Relaxed structures: Sr2AlNbO6

In Sr2AlNbO6, one Nb atom in 4 was replaced by Fe or Sb. All runs used one cell of 40 atoms, in which the atoms and the lattice relaxed.

Fe substituting for Nb in Sr2AlNbO6 (Fm-3m), 1 in 4, spin-polarized, relaxed in r2SCAN (VASP):
{"group": "Pm-3m", "cell": {"a": 7.737}, "sites": [["Al", "1a", 0, 0, 0], ["Al", "3c", 0, 0.5, 0.5], ["Fe", "1b", 0.5, 0.5, 0.5], ["Nb", "3d", 0, 0, 0.5], ["O", "6e", 0, 0, 0.2463], ["O", "6f", 0.2569, 0.5, 0.5], ["O", "12h", 0, 0.2569, 0.5], ["Sr", "8g", 0.2552, 0.2552, 0.2552]]}

Fe substituting for Nb in Sr2AlNbO6 (Fm-3m), 1 in 4, spin-polarized, relaxed in PBEsol (Quantum ESPRESSO):
{"group": "Pm-3m", "cell": {"a": 7.714}, "sites": [["Al", "1a", 0, 0, 0], ["Al", "3c", 0, 0.5, 0.5], ["Fe", "1b", 0.5, 0.5, 0.5], ["Nb", "3d", 0, 0, 0.5], ["O", "6e", 0, 0, 0.2465], ["O", "6f", 0.2575, 0.5, 0.5], ["O", "12h", 0, 0.2567, 0.5], ["Sr", "8g", 0.2553, 0.2553, 0.2553]]}

Sb substituting for Nb in Sr2AlNbO6 (Fm-3m), 1 in 4, relaxed in r2SCAN (VASP):
{"group": "Pm-3m", "cell": {"a": 7.786}, "sites": [["Al", "1a", 0, 0, 0], ["Al", "3c", 0, 0.5, 0.5], ["Nb", "3d", 0, 0, 0.5], ["O", "6e", 0, 0, 0.2455], ["O", "6f", 0.2468, 0.5, 0.5], ["O", "12h", 0, 0.2549, 0.5], ["Sb", "1b", 0.5, 0.5, 0.5], ["Sr", "8g", 0.2502, 0.2502, 0.2502]]}

Sb substituting for Nb in Sr2AlNbO6 (Fm-3m), 1 in 4, relaxed in PBEsol (Quantum ESPRESSO):
{"group": "Pm-3m", "cell": {"a": 7.771}, "sites": [["Al", "1a", 0, 0, 0], ["Al", "3c", 0, 0.5, 0.5], ["Nb", "3d", 0, 0, 0.5], ["O", "6e", 0, 0, 0.2457], ["O", "6f", 0.2459, 0.5, 0.5], ["O", "12h", 0, 0.2545, 0.5], ["Sb", "1b", 0.5, 0.5, 0.5], ["Sr", "8g", 0.2499, 0.2499, 0.2499]]}
